Relaxed structures from a DFT study of the Ni vacancy on Al-terminated D513 Ni2Al3(0001)

They can include metastable forms and reference structures, such as a clean host or a free molecule. Learned potentials proposed many of the starting structures, and made any amorphous part.

A slab (Al54Ni35), relaxed in r2SCAN with the first 36 atoms held:
89
Lattice="-6.009 10.4079 0 -12.018 0 0 0 0 23" pbc="T T F"
Al -10.015 1.156 6.5
Al -6.009 1.156 6.5
Al -2.003 1.156 6.5
Al -12.018 4.626 6.5
Al -8.012 4.626 6.5
Al -4.006 4.626 6.5
Al -14.021 8.095 6.5
Al -10.015 8.095 6.5
Al -6.009 8.095 6.5
Ni -12.018 2.313 7.5
Ni -8.012 2.313 7.5
Ni -4.006 2.313 7.5
Ni -14.021 5.782 7.5
Ni -10.015 5.782 7.5
Ni -6.009 5.782 7.5
Ni -16.024 9.252 7.5
Ni -12.018 9.252 7.5
Ni -8.012 9.252 7.5
Al -8.012 0 8.211
Al -4.006 0 8.211
Al 0 0 8.211
Al -10.015 3.469 8.211
Al -6.009 3.469 8.211
Al -2.003 3.469 8.211
Al -12.018 6.939 8.211
Al -8.012 6.939 8.211
Al -4.006 6.939 8.211
Ni -10.015 1.156 8.923
Ni -6.009 1.156 8.923
Ni -2.003 1.156 8.923
Ni -12.018 4.626 8.923
Ni -8.012 4.626 8.923
Ni -4.006 4.626 8.923
Ni -14.021 8.095 8.923
Ni -10.015 8.095 8.923
Ni -6.009 8.095 8.923
Al -12.027 2.318 9.884
Al -8.003 2.318 9.884
Al -4.006 2.316 9.891
Al -14.024 5.78 9.891
Al -10.015 5.806 9.905
Al -6.006 5.78 9.891
Al -16.024 9.241 9.884
Al -11.997 9.239 9.905
Al -8.033 9.239 9.905
Al -10.015 1.156 11.327
Al -5.984 1.16 11.36
Al -2.028 1.161 11.36
Al -12.034 4.645 11.36
Al -7.996 4.645 11.36
Al -4.006 4.626 11.374
Al -14.012 8.072 11.36
Al -6.018 8.072 11.36
Al -10.015 8.095 11.451
Ni -12.034 2.322 12.277
Ni -7.996 2.322 12.277
Ni -4.006 2.309 12.315
Ni -14.017 5.784 12.315
Ni -10.015 5.766 12.348
Ni -6.013 5.784 12.315
Ni -16.024 9.233 12.277
Ni -12.032 9.26 12.348
Ni -7.998 9.26 12.348
Al -11.975 0.025 12.959
Al -8.055 0.025 12.959
Al -10.015 3.42 12.959
Al -6.009 3.469 13.114
Al -2.003 3.469 13.114
Al -4.006 6.939 13.114
Al -11.961 6.971 13.111
Al -8.069 6.971 13.111
Al -10.015 10.342 13.111
Ni -10.015 1.157 13.755
Ni -6.001 1.156 13.792
Ni -2.011 1.156 13.792
Ni -12.021 4.633 13.792
Ni -8.008 4.633 13.792
Ni -4.006 4.626 13.799
Ni -14.017 8.088 13.792
Ni -6.013 8.088 13.792
Al -11.993 2.299 14.654
Al -8.037 2.298 14.654
Al -4.006 2.324 14.677
Al -10.015 5.398 14.726
Al -14.03 5.777 14.677
Al -6 5.777 14.677
Al -16.024 9.28 14.654
Al -12.351 9.444 14.726
Al -7.68 9.443 14.726

A slab (Al54Ni35), relaxed in r2SCAN with the first 36 atoms held:
89
Lattice="-6.009 10.4079 0 -12.018 0 0 0 0 23" pbc="T T F"
Al -10.015 1.156 6.5
Al -6.009 1.156 6.5
Al -2.003 1.156 6.5
Al -12.018 4.626 6.5
Al -8.012 4.626 6.5
Al -4.006 4.626 6.5
Al -14.021 8.095 6.5
Al -10.015 8.095 6.5
Al -6.009 8.095 6.5
Ni -12.018 2.313 7.5
Ni -8.012 2.313 7.5
Ni -4.006 2.313 7.5
Ni -14.021 5.782 7.5
Ni -10.015 5.782 7.5
Ni -6.009 5.782 7.5
Ni -16.024 9.252 7.5
Ni -12.018 9.252 7.5
Ni -8.012 9.252 7.5
Al -8.012 0 8.211
Al -4.006 0 8.211
Al 0 0 8.211
Al -10.015 3.469 8.211
Al -6.009 3.469 8.211
Al -2.003 3.469 8.211
Al -12.018 6.939 8.211
Al -8.012 6.939 8.211
Al -4.006 6.939 8.211
Ni -10.015 1.156 8.923
Ni -6.009 1.156 8.923
Ni -2.003 1.156 8.923
Ni -12.018 4.626 8.923
Ni -8.012 4.626 8.923
Ni -4.006 4.626 8.923
Ni -14.021 8.095 8.923
Ni -10.015 8.095 8.923
Ni -6.009 8.095 8.923
Al -12.026 2.324 9.887
Al -8.013 2.325 9.901
Al -3.999 2.316 9.89
Al -14.015 5.769 9.887
Al -9.997 5.792 9.902
Al -6.028 5.771 9.899
Al -12.008 9.244 9.901
Al -8.031 9.24 9.899
Al -16.02 9.253 9.884
Al -10.056 1.171 11.342
Al -5.979 1.173 11.348
Al -14.028 8.052 11.342
Al -2.003 1.181 11.366
Al -12.035 4.615 11.37
Al -8.005 4.624 11.438
Al -3.984 4.612 11.366
Al -10.013 8.101 11.439
Al -6.02 8.088 11.359
Ni -12.018 2.318 12.307
Ni -8.005 2.296 12.325
Ni -4.003 2.313 12.31
Ni -14.016 5.778 12.307
Ni -10.049 5.762 12.311
Ni -5.961 5.785 12.315
Ni -16.064 9.228 12.276
Ni -12.028 9.265 12.326
Ni -7.985 9.291 12.315
Al -14.075 10.376 12.796
Al -8.041 6.921 12.977
Al -12.004 0.013 13.123
Al -14.001 3.48 13.121
Al -9.958 3.478 13.068
Al -6.059 3.492 13.073
Al -16.005 6.943 13.123
Al -11.981 6.982 13.068
Al -10.02 10.352 13.074
Ni -2.023 1.133 13.794
Ni -10.023 1.176 13.773
Ni -5.979 1.173 13.78
Ni -4.035 4.619 13.794
Ni -11.928 4.677 13.815
Ni -14.008 8.077 13.773
Ni -6.009 8.094 13.791
Al -15.958 9.288 14.647
Al -8.007 1.873 14.7
Al -12.038 2.349 14.675
Al -3.974 2.331 14.669
Al -13.999 5.746 14.675
Al -9.895 5.85 14.732
Al -12.396 9.474 14.7
Al -5.928 5.831 14.751
Al -7.929 9.296 14.751
Ni -7.904 6.999 15.284

A slab (Al54Ni35), relaxed in r2SCAN with the first 36 atoms held:
89
Lattice="-6.009 10.4079 0 -12.018 0 0 0 0 23" pbc="T T F"
Al -10.015 1.156 6.5
Al -6.009 1.156 6.5
Al -2.003 1.156 6.5
Al -12.018 4.626 6.5
Al -8.012 4.626 6.5
Al -4.006 4.626 6.5
Al -14.021 8.095 6.5
Al -10.015 8.095 6.5
Al -6.009 8.095 6.5
Ni -12.018 2.313 7.5
Ni -8.012 2.313 7.5
Ni -4.006 2.313 7.5
Ni -14.021 5.782 7.5
Ni -10.015 5.782 7.5
Ni -6.009 5.782 7.5
Ni -16.024 9.252 7.5
Ni -12.018 9.252 7.5
Ni -8.012 9.252 7.5
Al -8.012 0 8.211
Al -4.006 0 8.211
Al 0 0 8.211
Al -10.015 3.469 8.211
Al -6.009 3.469 8.211
Al -2.003 3.469 8.211
Al -12.018 6.939 8.211
Al -8.012 6.939 8.211
Al -4.006 6.939 8.211
Ni -10.015 1.156 8.923
Ni -6.009 1.156 8.923
Ni -2.003 1.156 8.923
Ni -12.018 4.626 8.923
Ni -8.012 4.626 8.923
Ni -4.006 4.626 8.923
Ni -14.021 8.095 8.923
Ni -10.015 8.095 8.923
Ni -6.009 8.095 8.923
Al -12.018 2.312 9.888
Al -8.025 2.305 9.886
Al -4.002 2.308 9.884
Al -14.015 5.786 9.889
Al -10.009 5.79 9.901
Al -6.011 5.788 9.884
Al -8.026 9.243 9.931
Al -16.024 9.252 9.888
Al -12.008 9.253 9.901
Al -3.995 4.632 11.346
Al -10.037 1.144 11.367
Al -6.018 1.176 11.357
Al -1.986 1.157 11.364
Al -12.018 4.622 11.359
Al -8 4.608 11.357
Al -14.024 8.097 11.359
Al -10.026 8.089 11.385
Al -6 8.11 11.364
Ni -12.016 2.301 12.299
Ni -8.008 2.315 12.285
Ni -4.013 2.358 12.282
Ni -14.016 5.785 12.298
Ni -10.007 5.793 12.337
Ni -5.973 5.753 12.282
Ni -16.033 9.259 12.299
Ni -12.005 9.253 12.337
Ni -8.069 9.219 12.498
Al -8.04 0.016 13.045
Al -4.018 0.099 12.982
Al -10.015 3.437 13.045
Al -7.932 6.879 12.982
Al -14.011 3.482 13.092
Al -6.01 3.469 13.143
Al -16.008 6.941 13.092
Al -12.015 6.941 13.059
Al -6.057 10.38 13.227
Ni -2.019 1.229 13.744
Ni -5.954 8.045 13.744
Ni -10.037 1.143 13.795
Ni -6.024 1.167 13.787
Ni -12.01 4.641 13.778
Ni -8.01 4.608 13.787
Ni -3.995 4.632 13.767
Ni -14.004 8.095 13.778
Al -9.803 8.217 14.18
Al -8.044 2.295 14.674
Al -3.991 2.347 14.677
Al -12.028 2.356 14.682
Al -10.006 5.541 14.744
Al -14.015 5.786 14.674
Al -5.971 5.778 14.677
Al -15.992 9.221 14.682
Al -12.223 9.379 14.744

A slab (Al54Ni35), relaxed in r2SCAN with the first 36 atoms held:
89
Lattice="-6.009 10.4079 0 -12.018 0 0 0 0 23" pbc="T T F"
Al -10.015 1.156 6.5
Al -6.009 1.156 6.5
Al -2.003 1.156 6.5
Al -12.018 4.626 6.5
Al -8.012 4.626 6.5
Al -4.006 4.626 6.5
Al -14.021 8.095 6.5
Al -10.015 8.095 6.5
Al -6.009 8.095 6.5
Ni -12.018 2.313 7.5
Ni -8.012 2.313 7.5
Ni -4.006 2.313 7.5
Ni -14.021 5.782 7.5
Ni -10.015 5.782 7.5
Ni -6.009 5.782 7.5
Ni -16.024 9.252 7.5
Ni -12.018 9.252 7.5
Ni -8.012 9.252 7.5
Al -8.012 0 8.211
Al -4.006 0 8.211
Al 0 0 8.211
Al -10.015 3.469 8.211
Al -6.009 3.469 8.211
Al -2.003 3.469 8.211
Al -12.018 6.939 8.211
Al -8.012 6.939 8.211
Al -4.006 6.939 8.211
Ni -10.015 1.156 8.923
Ni -6.009 1.156 8.923
Ni -2.003 1.156 8.923
Ni -12.018 4.626 8.923
Ni -8.012 4.626 8.923
Ni -4.006 4.626 8.923
Ni -14.021 8.095 8.923
Ni -10.015 8.095 8.923
Ni -6.009 8.095 8.923
Al -12.024 2.319 9.883
Al -8.012 2.327 9.904
Al -4.003 2.308 9.886
Al -14.017 5.774 9.878
Al -9.992 5.791 9.93
Al -6.034 5.773 9.893
Al -12.009 9.245 9.894
Al -8.019 9.238 9.911
Al -16.025 9.264 9.881
Al -3.991 4.602 11.343
Al -14.033 8.068 11.335
Al -10.037 1.192 11.35
Al -5.988 1.17 11.354
Al -2.008 1.163 11.356
Al -12.02 4.619 11.351
Al -8.021 4.593 11.437
Al -10.008 8.111 11.404
Al -6.005 8.098 11.351
Ni -12.018 2.323 12.29
Ni -4.01 2.311 12.304
Ni -14.047 5.773 12.279
Ni -5.935 5.761 12.296
Ni -16.052 9.249 12.269
Ni -12.017 9.25 12.301
Ni -8.021 2.3 12.354
Ni -10.052 5.843 12.435
Ni -8.013 9.247 12.38
Al -7.927 6.823 12.901
Al -14.047 10.364 12.864
Al -11.998 0.037 13.041
Al -12.081 6.924 13.044
Al -9.967 3.537 13.139
Al -6.067 3.484 13.076
Al -2.015 3.483 13.077
Al -16 6.961 13.064
Al -10.013 10.39 13.085
Ni -12.055 4.615 13.725
Ni -10.022 1.197 13.784
Ni -5.989 1.16 13.783
Ni -2.013 1.184 13.771
Ni -4.052 4.623 13.776
Ni -14.028 8.094 13.765
Ni -5.985 8.142 13.789
Al -9.906 7.788 14.283
Al -15.963 9.309 14.644
Al -8 1.834 14.731
Al -3.994 2.333 14.662
Al -12.057 2.357 14.66
Al -14.052 5.743 14.662
Al -5.823 5.903 14.744
Al -12.234 9.363 14.699
Al -7.793 9.535 14.855
Ni -7.759 7.257 15.209
